Relaxed surfaces of Ag4SnP10 (R3m)

Miller indices refer to the conventional cell with roughly a = 7.6 Å, c = 18.6 Å. A slab's termination, or an adsorbate's site, needn't be the most stable one. Unless it was free, the lattice is the bulk crystal's, which may come from another functional.

A (0001) slab (8 Ag, 20 P and 2 Sn atoms), relaxed in r2SCAN with the first 15 atoms held:
30
Lattice="7.4905 0 0 -3.7453 6.487 0 0 0 24.4577" pbc="T T F"
P 0 2.264 10.307
P -1.785 5.355 10.307
P 1.785 5.355 10.307
Ag 2.217 1.28 11.015
Ag 5.274 1.28 11.015
Ag 3.745 3.927 11.015
P 0 4.325 10.993
Ag 0 4.325 13.443
P 2.01 1.16 13.525
P 5.481 1.16 13.525
P 3.745 4.166 13.525
P 3.745 0.103 14.372
P 1.962 3.192 14.372
P 5.529 3.192 14.372
Sn 0 0 14.956
P -1.755 3.311 7.239
P 1.755 3.311 7.239
P 0 6.351 7.239
Ag 0 0 7.662
P 0 2.329 8.12
P -1.728 5.322 8.12
P 1.728 5.322 8.12
Sn 3.745 2.162 8.684
P 3.745 0.153 16.593
P 2.006 3.167 16.593
P 5.485 3.167 16.593
Ag 0 1.803 17.007
Ag -2.183 5.585 17.007
Ag 2.183 5.585 17.007
P 3.745 2.162 17.4

A (10-11) slab (8 Ag, 20 P and 2 Sn atoms), relaxed in r2SCAN with the first 15 atoms held:
30
Lattice="7.4905 0 0 -3.7453 6.6069 0 0 0 24.2151" pbc="T T F"
P 2.01 1.085 10.163
P 5.481 1.085 10.163
P 3.745 4.289 10.174
Sn 0 2.816 10.791
P 3.745 2.23 10.885
Ag -1.528 5.28 10.872
Ag 1.528 5.28 10.872
Ag 3.745 2.094 13.33
P -1.785 5.401 13.382
P 1.785 5.401 13.382
P 0 2.224 13.453
P -1.783 3.342 14.096
P 1.783 3.342 14.096
P 0 6.387 14.131
Ag 3.745 6.537 14.5
P 3.745 0.128 7.195
P 1.968 3.246 7.163
P 5.523 3.246 7.163
Ag 3.745 6.574 7.563
P 2.022 1.216 7.966
P 5.468 1.216 7.966
P 3.745 4.204 7.989
Ag 0 4.452 8.334
P -1.733 3.313 16.307
P 1.733 3.313 16.307
P 0 6.421 16.344
Ag 1.505 0.862 16.665
Ag 5.985 0.862 16.665
Sn 3.745 5 16.941
P 0 4.397 17.159

A (10-17) slab (20 Ag, 50 P and 5 Sn atoms), relaxed in r2SCAN with the first 30 atoms held:
75
Lattice="7.4905 0 0 -3.7453 16.3732 0 0 0 28.1065" pbc="T T F"
P -1.962 10.148 11.929
P 1.962 10.148 11.929
P 3.745 1.816 12.147
Ag 0 2.192 12.279
P 3.745 8.925 12.34
P 1.961 0.602 12.389
P 5.53 0.602 12.389
Ag 0 8.747 12.356
Sn 0 13.322 12.606
P 3.745 13.004 13.107
Ag 1.528 4.639 13.288
Ag 5.962 4.639 13.288
P -2.01 11.704 13.486
P 2.01 11.704 13.486
P 3.745 3.46 13.567
P -1.783 16.145 14.403
P 1.783 16.145 14.403
P 0 7.813 14.62
Ag 3.745 8.189 14.752
Ag 3.745 14.744 14.829
P 0 14.922 14.814
P 1.785 6.599 14.862
P 5.706 6.599 14.862
Sn 0 2.946 15.079
P 3.745 2.628 15.581
Ag -2.217 10.636 15.762
Ag 2.217 10.636 15.762
P 2.01 1.327 15.96
P 5.481 1.327 15.96
P 0 9.457 16.041
P 0 6.115 7.009
P 1.733 4.82 7.328
P 5.758 4.82 7.328
Ag 3.745 6.289 7.681
P 0 7.722 8.473
Ag 2.261 8.738 8.681
Ag 5.23 8.738 8.681
P 1.706 4.104 9.391
P 5.785 4.104 9.391
P 3.745 12.183 9.508
P 0 2.83 9.815
P -2.005 10.937 9.866
P 2.005 10.937 9.866
Ag 0 12.353 10.034
Ag 3.745 3.03 10.075
Sn 3.745 7.141 10.376
P 0 7.014 10.577
P 1.683 5.634 11.002
P 5.807 5.634 11.002
P 3.745 13.746 11.006
Ag -1.595 14.918 11.065
Ag 1.595 14.918 11.065
Ag 3.745 4.585 16.915
P 1.713 5.803 16.9
P 5.778 5.803 16.9
Ag 0 13.845 17.026
P 3.745 13.893 17.13
P 0 4.498 17.333
P -2.047 12.569 17.372
P 2.047 12.569 17.372
Sn 3.745 8.896 17.567
P 0 8.578 18.045
Ag -1.436 16.299 18.007
Ag 1.436 16.299 18.007
P 1.742 7.313 18.493
P 5.748 7.313 18.493
P 3.745 15.524 18.607
Ag 0 10.566 19.364
P -2.055 11.777 19.426
P 2.055 11.777 19.426
Sn 0 14.558 19.72
P 3.745 10.441 19.809
P 3.745 14.743 20.653
P -2.03 13.342 20.961
P 2.03 13.342 20.961

A (20-25) slab (20 Ag, 50 P and 5 Sn atoms), relaxed in r2SCAN with the first 30 atoms held:
75
Lattice="7.4905 0 0 -3.7453 16.5164 0 0 0 27.9699" pbc="T T F"
P 3.745 6.979 11.989
P -1.961 15.337 12.104
P 1.961 15.337 12.104
Ag -1.528 8.158 12.269
Ag 1.528 8.158 12.269
P 0 0.014 12.434
Ag 3.745 0.29 12.72
Sn 0 5.84 13.109
P 2.01 3.999 13.168
P 5.481 3.999 13.168
Ag 0 12.247 13.282
P 3.745 12.413 13.348
P 3.745 5.331 13.414
P -1.962 13.69 13.531
P 1.962 13.69 13.531
P 0 0.844 14.441
P -1.785 9.202 14.556
P 1.785 9.202 14.556
Ag 2.217 2.023 14.721
Ag 5.274 2.023 14.721
P 0 10.395 14.886
Ag 3.745 10.672 15.172
P -2.01 14.381 15.62
P 2.01 14.381 15.62
Sn 0 16.222 15.561
Ag 3.745 6.112 15.734
P 0 6.278 15.8
P 3.745 15.713 15.866
P 1.783 7.555 15.983
P 5.707 7.555 15.983
P -1.728 11.055 7.046
P 1.728 11.055 7.046
P 0 12.368 7.369
Ag 3.745 12.239 8.049
P 0 8.147 8.319
P -1.717 9.458 8.544
P 1.717 9.458 8.544
Ag 3.745 8.145 8.694
P 0 13.115 9.41
P 1.967 4.902 9.595
P 5.524 4.902 9.595
P 3.745 6.107 9.986
Ag -2.279 13.927 10.032
Ag 2.279 13.927 10.032
Ag 0 6.456 10.227
P -1.683 10.082 10.674
P 1.683 10.082 10.674
P 3.745 1.986 10.816
Sn 3.745 11.707 10.815
P 0 11.5 10.93
P 2.036 3.304 11.077
P 5.455 3.304 11.077
Ag 0 2.042 11.155
P 0 11.223 16.947
Ag -2.281 12.231 16.886
Ag 2.281 12.231 16.886
P 2.049 3.018 17.048
P 5.441 3.018 17.048
Ag 0 4.32 17.272
P 3.745 4.326 17.416
Ag 0 0.348 17.954
P -1.74 8.321 18.052
P 1.74 8.321 18.052
P 3.745 0.016 18.275
Sn 3.745 10.133 18.268
P 0 9.631 18.444
P 2.062 1.392 18.536
P 5.428 1.392 18.536
Ag 1.452 6.136 19.244
Ag 6.038 6.136 19.244
P 3.745 5.118 19.463
Sn 0 3.773 19.973
P 2.03 2.114 20.602
P 5.46 2.114 20.602
P 3.745 3.503 20.942
